Relaxed structures: P63/mmc NiSb(10-11) on R3m MoS2(0001)

3 cells of NiSb(10-11) on 8 of MoS2(0001), with [11-2-3] along [1-210]; the film is strained by +0.2% and −3.0% in the plane and +1.5% along its normal. The learned potential PET-MAD placed the film on the substrate, for up to three pairs of terminations. DFT then relaxed up to 6 Å on each side of the interface, with the rest of the substrate held and the rest of the film rigid, and the same atoms of each slab alone.

The interface (32 Mo, 30 Ni, 64 S and 30 Sb atoms), relaxed in r2SCAN+rVV10:
156
Lattice="-6.3551 0 0 3.1776 -11.0074 0 0 0 50.4" pbc="T T F"
S -1.591 -10.081 6.889
S 1.587 -10.081 6.889
S -3.18 -7.329 6.889
S -0.002 -7.329 6.889
S -4.768 -4.577 6.889
S -1.591 -4.577 6.889
S -3.18 -1.825 6.889
S -0.002 -1.825 6.889
Mo -0.003 -10.999 8.444
Mo 3.175 -10.999 8.444
Mo -1.591 -8.247 8.444
Mo 1.586 -8.247 8.444
Mo -3.18 -5.495 8.444
Mo -0.003 -5.495 8.444
Mo -4.769 -2.743 8.444
Mo -1.591 -2.743 8.444
S -1.591 -10.08 9.998
S 1.587 -10.08 9.998
S -3.179 -7.328 9.998
S -0.002 -7.328 9.998
S -4.768 -4.576 9.998
S -1.591 -4.576 9.998
S -3.18 -1.824 9.998
S -0.002 -1.824 9.998
S -1.589 -8.255 13.033
S 1.589 -8.255 13.033
S -3.178 -5.504 13.033
S 0 -5.504 13.033
S -4.766 -2.752 13.033
S -1.589 -2.752 13.033
S -3.178 0 13.033
S 0 0 13.033
Mo -3.178 -9.173 14.587
Mo 0 -9.173 14.587
Mo -1.589 -6.421 14.587
Mo 1.589 -6.421 14.587
Mo -3.178 -3.669 14.587
Mo 0 -3.669 14.587
Mo -4.766 -0.917 14.587
Mo -1.589 -0.917 14.587
S -1.589 -8.255 16.142
S 1.589 -8.255 16.142
S -3.178 -5.504 16.142
S 0 -5.504 16.142
S -4.766 -2.752 16.142
S -1.589 -2.752 16.142
S -3.178 0 16.142
S 0 0 16.142
S -3.178 -9.173 19.235
S 0 -9.173 19.235
S -1.589 -6.421 19.235
S 1.589 -6.421 19.235
S -3.178 -3.669 19.235
S 0 -3.669 19.235
S -4.766 -0.917 19.235
S -1.589 -0.917 19.235
Mo -1.589 -10.09 20.79
Mo 1.589 -10.09 20.79
Mo -3.178 -7.338 20.79
Mo 0 -7.338 20.79
Mo -4.766 -4.586 20.79
Mo -1.589 -4.586 20.79
Mo -3.178 -1.835 20.79
Mo 0 -1.835 20.79
S -3.178 -9.173 22.345
S 0 -9.173 22.345
S -1.589 -6.421 22.345
S 1.589 -6.421 22.345
S -3.178 -3.669 22.345
S 0 -3.669 22.345
S -4.766 -0.917 22.345
S -1.589 -0.917 22.345
S 0.014 -7.341 25.348
S -1.592 -10.093 25.369
S 1.562 -10.103 25.363
S -3.176 -7.336 25.375
S -4.736 -4.58 25.373
S -1.587 -4.592 25.39
S -3.177 -1.829 25.384
S -0.005 -1.844 25.385
Mo -0.017 -11.005 26.945
Mo 3.159 -10.995 26.905
Mo 1.588 -8.271 26.916
Mo -1.576 -8.249 26.904
Mo -3.168 -5.516 26.945
Mo 0.029 -5.511 26.906
Mo -1.592 -2.757 26.938
Mo -4.758 -2.748 26.935
S -1.653 -10.053 28.501
S 1.584 -10.091 28.477
S -3.169 -7.389 28.511
S 0.016 -7.336 28.461
S -4.757 -4.586 28.476
S -1.545 -4.616 28.515
S -3.175 -1.839 28.485
S -0.009 -1.812 28.504
Ni -2.26 -8.768 30.345
Ni -1.258 -5.011 30.582
Ni -0.109 -1.498 30.599
Sb -0.067 -9.451 31.526
Sb 0.95 -5.823 31.528
Sb -4.282 -2.17 31.576
Ni 2.053 -8.121 31.948
Ni -2.204 -0.776 31.942
Sb -3.245 -10.43 31.976
Sb -2.157 -6.821 31.985
Ni -3.294 -4.503 31.974
Sb -1.193 -3.098 32.112
Ni -4.261 -0.127 33.226
Ni -0.018 -7.513 33.268
Ni 1.026 -3.83 33.259
Sb 2.145 -8.208 34.451
Sb -3.154 -4.54 34.465
Sb -2.099 -0.85 34.45
Ni -3.125 -10.53 34.643
Ni -2.076 -6.864 34.642
Ni -1.006 -3.189 34.691
Sb -0.976 -9.195 34.91
Sb 0.083 -5.536 34.897
Sb -5.197 -1.849 34.886
Ni 1.201 -9.907 36.105
Ni -4.095 -6.238 36.105
Ni -3.036 -2.569 36.105
Sb -2.969 -10.605 37.279
Sb -1.91 -6.936 37.279
Sb -0.851 -3.267 37.279
Ni -0.82 -9.271 37.537
Ni 0.239 -5.602 37.537
Ni -5.057 -1.933 37.537
Sb 1.33 -7.937 37.796
Sb -3.966 -4.268 37.796
Sb -2.907 -0.599 37.796
Ni -2.839 -8.64 38.945
Ni -1.78 -4.971 38.945
Ni -0.721 -1.302 38.945
Sb -0.663 -9.337 40.165
Sb 0.396 -5.668 40.165
Sb -4.9 -1.999 40.165
Ni 1.501 -8.011 40.401
Ni -3.795 -4.342 40.401
Ni -2.736 -0.673 40.401
Sb 2.578 -10.34 40.602
Sb -2.718 -6.67 40.602
Sb -1.659 -3.001 40.602
Ni -0.523 -7.372 41.82
Ni 0.536 -3.703 41.82
Ni -4.76 -0.034 41.82
Ni 2.675 -10.404 43.048
Sb 1.649 -8.112 43.048
Ni -2.62 -6.735 43.048
Sb -3.648 -4.443 43.048
Ni -1.561 -3.066 43.048
Sb -2.588 -0.774 43.048
Sb -1.558 -9.039 43.559
Sb -0.499 -5.37 43.559
Sb -5.795 -1.701 43.559

The strained slab of P63/mmc NiSb(10-11) alone (30 Ni and 30 Sb atoms), relaxed in r2SCAN+rVV10:
60
Lattice="-6.3551 0 0 3.1776 -11.0074 0 0 0 25.92" pbc="T T F"
Ni -2.239 -8.748 6.52
Ni -1.18 -5.079 6.52
Ni -0.12 -1.409 6.521
Sb -0.034 -9.495 7.232
Sb 1.025 -5.826 7.233
Sb -4.27 -2.157 7.232
Ni 2.018 -8.12 7.769
Ni -3.278 -4.451 7.769
Ni -2.219 -0.782 7.769
Sb -3.263 -10.435 7.902
Sb -2.203 -6.766 7.901
Sb -1.144 -3.097 7.901
Ni -0.005 -7.48 9.059
Ni 1.054 -3.811 9.059
Ni -4.242 -0.141 9.059
Sb 2.156 -8.183 10.282
Sb -3.139 -4.514 10.282
Sb -2.08 -0.845 10.282
Ni -3.096 -10.52 10.506
Ni -2.037 -6.85 10.506
Ni -0.978 -3.181 10.506
Sb -0.941 -9.184 10.716
Sb 0.119 -5.514 10.716
Sb -5.177 -1.845 10.716
Ni 1.231 -9.893 11.928
Ni -4.065 -6.224 11.928
Ni -3.006 -2.555 11.928
Sb -2.939 -10.591 13.102
Sb -1.88 -6.922 13.102
Sb -0.821 -3.253 13.102
Ni -0.79 -9.257 13.36
Ni 0.269 -5.588 13.36
Ni -5.027 -1.918 13.36
Sb 1.36 -7.923 13.619
Sb -3.936 -4.254 13.619
Sb -2.877 -0.585 13.619
Ni -2.809 -8.626 14.768
Ni -1.75 -4.957 14.768
Ni -0.691 -1.287 14.768
Sb -0.633 -9.323 15.988
Sb 0.426 -5.654 15.988
Sb -4.869 -1.984 15.988
Ni 1.531 -7.997 16.224
Ni -3.765 -4.327 16.224
Ni -2.706 -0.658 16.224
Sb 2.608 -10.325 16.425
Sb -2.688 -6.656 16.425
Sb -1.629 -2.987 16.425
Ni -0.493 -7.358 17.643
Ni 0.566 -3.689 17.643
Ni -4.73 -0.02 17.643
Ni 2.705 -10.39 18.871
Sb 1.679 -8.098 18.871
Ni -2.59 -6.721 18.871
Sb -3.617 -4.429 18.871
Ni -1.531 -3.052 18.871
Sb -2.558 -0.76 18.871
Sb -1.528 -9.025 19.382
Sb -0.469 -5.356 19.382
Sb -5.765 -1.687 19.382

The interface (32 Mo, 30 Ni, 64 S and 30 Sb atoms), relaxed in r2SCAN+rVV10:
156
Lattice="-6.3551 0 0 3.1776 -11.0074 0 0 0 50.4" pbc="T T F"
S -1.591 -10.081 6.526
S 1.587 -10.081 6.526
S -3.18 -7.329 6.526
S -0.002 -7.329 6.526
S -4.768 -4.577 6.526
S -1.591 -4.577 6.526
S -3.18 -1.825 6.526
S -0.002 -1.825 6.526
Mo -0.003 -10.999 8.081
Mo 3.175 -10.999 8.081
Mo -1.591 -8.247 8.081
Mo 1.586 -8.247 8.081
Mo -3.18 -5.495 8.081
Mo -0.003 -5.495 8.081
Mo -4.769 -2.743 8.081
Mo -1.591 -2.743 8.081
S -1.591 -10.08 9.635
S 1.587 -10.08 9.635
S -3.179 -7.328 9.635
S -0.002 -7.328 9.635
S -4.768 -4.576 9.635
S -1.591 -4.576 9.635
S -3.18 -1.824 9.635
S -0.002 -1.824 9.635
S -1.589 -8.255 12.67
S 1.589 -8.255 12.67
S -3.178 -5.504 12.67
S 0 -5.504 12.67
S -4.766 -2.752 12.67
S -1.589 -2.752 12.67
S -3.178 0 12.67
S 0 0 12.67
Mo -3.178 -9.173 14.224
Mo 0 -9.173 14.224
Mo -1.589 -6.421 14.224
Mo 1.589 -6.421 14.224
Mo -3.178 -3.669 14.224
Mo 0 -3.669 14.224
Mo -4.766 -0.917 14.224
Mo -1.589 -0.917 14.224
S -1.589 -8.255 15.779
S 1.589 -8.255 15.779
S -3.178 -5.504 15.779
S 0 -5.504 15.779
S -4.766 -2.752 15.779
S -1.589 -2.752 15.779
S -3.178 0 15.779
S 0 0 15.779
S -3.178 -9.173 18.872
S 0 -9.173 18.872
S -1.589 -6.421 18.872
S 1.589 -6.421 18.872
S -3.178 -3.669 18.872
S 0 -3.669 18.872
S -4.766 -0.917 18.872
S -1.589 -0.917 18.872
Mo -1.589 -10.09 20.427
Mo 1.589 -10.09 20.427
Mo -3.178 -7.338 20.427
Mo 0 -7.338 20.427
Mo -4.766 -4.586 20.427
Mo -1.589 -4.586 20.427
Mo -3.178 -1.835 20.427
Mo 0 -1.835 20.427
S -3.178 -9.173 21.982
S 0 -9.173 21.982
S -1.589 -6.421 21.982
S 1.589 -6.421 21.982
S -3.178 -3.669 21.982
S 0 -3.669 21.982
S -4.766 -0.917 21.982
S -1.589 -0.917 21.982
S -1.57 -10.088 24.986
S 1.612 -10.084 24.987
S -3.164 -7.328 25
S 0.014 -7.332 25
S -4.753 -4.588 25.009
S -1.576 -4.587 25.012
S -3.155 -1.837 24.998
S 0.019 -1.843 24.998
Mo 0.021 -10.999 26.537
Mo -1.575 -8.257 26.543
Mo 1.605 -8.251 26.549
Mo -6.329 -0.003 26.538
Mo -3.166 -5.501 26.566
Mo 0.013 -5.505 26.562
Mo -4.747 -2.749 26.552
Mo -1.567 -2.75 26.56
S -1.568 -10.09 28.102
S 1.619 -10.09 28.085
S -3.16 -7.344 28.107
S 0.008 -7.348 28.112
S -4.758 -4.579 28.12
S -1.574 -4.585 28.122
S -3.156 -1.815 28.097
S 0.028 -1.829 28.115
Sb 1.448 -6.549 31.145
Sb 0.351 -10.221 31.156
Sb -3.899 -2.905 31.166
Ni 2.457 -8.867 31.619
Sb -1.825 -7.482 31.597
Ni -2.822 -5.183 31.63
Sb -0.749 -3.81 31.602
Ni -1.788 -1.533 31.614
Sb -6.077 -0.151 31.607
Ni 0.327 -8.199 32.795
Ni -4.97 -4.555 32.825
Ni -3.92 -0.874 32.793
Sb -1.727 -1.588 34.049
Sb 2.511 -8.925 34.053
Sb -2.78 -5.261 34.06
Ni -1.708 -7.584 34.257
Ni -0.651 -3.909 34.258
Ni -5.948 -0.242 34.26
Sb -0.599 -9.921 34.455
Sb 0.456 -6.255 34.472
Sb -4.838 -2.581 34.467
Ni 1.556 -10.623 35.717
Ni -3.735 -6.955 35.723
Ni -2.678 -3.283 35.719
Sb -1.544 -7.665 36.861
Sb -0.485 -3.996 36.861
Sb -5.781 -0.327 36.861
Ni -0.455 -9.999 37.12
Ni 0.604 -6.33 37.12
Ni -4.691 -2.661 37.12
Sb 1.695 -8.666 37.378
Sb -3.6 -4.997 37.378
Sb -2.541 -1.328 37.378
Ni -2.475 -9.363 38.553
Ni -1.415 -5.694 38.553
Ni -0.356 -2.025 38.553
Sb -0.301 -10.066 39.74
Sb 0.759 -6.397 39.74
Sb -4.537 -2.727 39.74
Ni 1.848 -8.728 39.974
Ni -3.448 -5.059 39.974
Ni -2.389 -1.39 39.974
Sb -2.339 -7.401 40.192
Sb -1.279 -3.732 40.192
Sb -0.22 -0.063 40.192
Ni -0.169 -8.103 41.413
Ni 0.89 -4.434 41.413
Ni -4.406 -0.764 41.413
Sb 2.036 -8.819 42.568
Sb -3.26 -5.149 42.568
Sb -2.201 -1.48 42.568
Ni -2.189 -7.464 42.713
Ni -1.13 -3.795 42.713
Ni -0.071 -0.126 42.713
Sb -1.212 -9.754 43.23
Sb -0.153 -6.085 43.23
Sb -5.449 -2.416 43.23
Ni 0.978 -10.497 43.943
Ni -4.318 -6.828 43.943
Ni -3.259 -3.159 43.943

The strained slab of P63/mmc NiSb(10-11) alone (30 Ni and 30 Sb atoms), relaxed in r2SCAN+rVV10:
60
Lattice="-6.3551 0 0 3.1776 -11.0074 0 0 0 25.92" pbc="T T F"
Sb 0.379 -10.215 6.556
Sb 1.438 -6.546 6.557
Sb -3.858 -2.877 6.556
Ni 2.481 -8.856 7.058
Sb -1.801 -7.478 7.059
Ni -2.816 -5.188 7.058
Sb -0.743 -3.809 7.059
Ni -1.756 -1.518 7.058
Sb -6.038 -0.139 7.059
Ni 0.353 -8.2 8.246
Ni -4.944 -4.531 8.246
Ni -3.884 -0.862 8.246
Sb 2.536 -8.911 9.495
Sb -2.76 -5.242 9.495
Sb -1.7 -1.573 9.495
Ni -1.686 -7.566 9.704
Ni -0.626 -3.897 9.704
Ni -5.922 -0.228 9.704
Sb -0.573 -9.908 9.909
Sb 0.486 -6.239 9.909
Sb -4.81 -2.57 9.909
Ni 1.592 -10.609 11.163
Ni -3.704 -6.94 11.163
Ni -2.645 -3.271 11.163
Sb -1.505 -7.651 12.303
Sb -0.446 -3.981 12.303
Sb -5.742 -0.312 12.303
Ni -0.415 -9.985 12.561
Ni 0.644 -6.316 12.561
Ni -4.652 -2.647 12.561
Sb 1.735 -8.652 12.819
Sb -3.561 -4.982 12.819
Sb -2.502 -1.313 12.819
Ni -2.435 -9.349 13.994
Ni -1.376 -5.68 13.994
Ni -0.317 -2.011 13.994
Sb -0.261 -10.051 15.182
Sb 0.798 -6.382 15.182
Sb -4.498 -2.713 15.182
Ni 1.888 -8.714 15.415
Ni -3.408 -5.045 15.415
Ni -2.349 -1.376 15.415
Sb -2.299 -7.387 15.633
Sb -1.24 -3.718 15.633
Sb -0.181 -0.049 15.633
Ni -0.13 -8.088 16.854
Ni 0.929 -4.419 16.854
Ni -4.367 -0.75 16.854
Sb 2.076 -8.804 18.01
Sb -3.22 -5.135 18.01
Sb -2.161 -1.466 18.01
Ni -2.15 -7.449 18.155
Ni -1.091 -3.78 18.155
Ni -0.032 -0.111 18.155
Sb -1.172 -9.739 18.671
Sb -0.113 -6.07 18.671
Sb -5.409 -2.401 18.671
Ni 1.017 -10.483 19.385
Ni -4.279 -6.814 19.385
Ni -3.22 -3.145 19.385
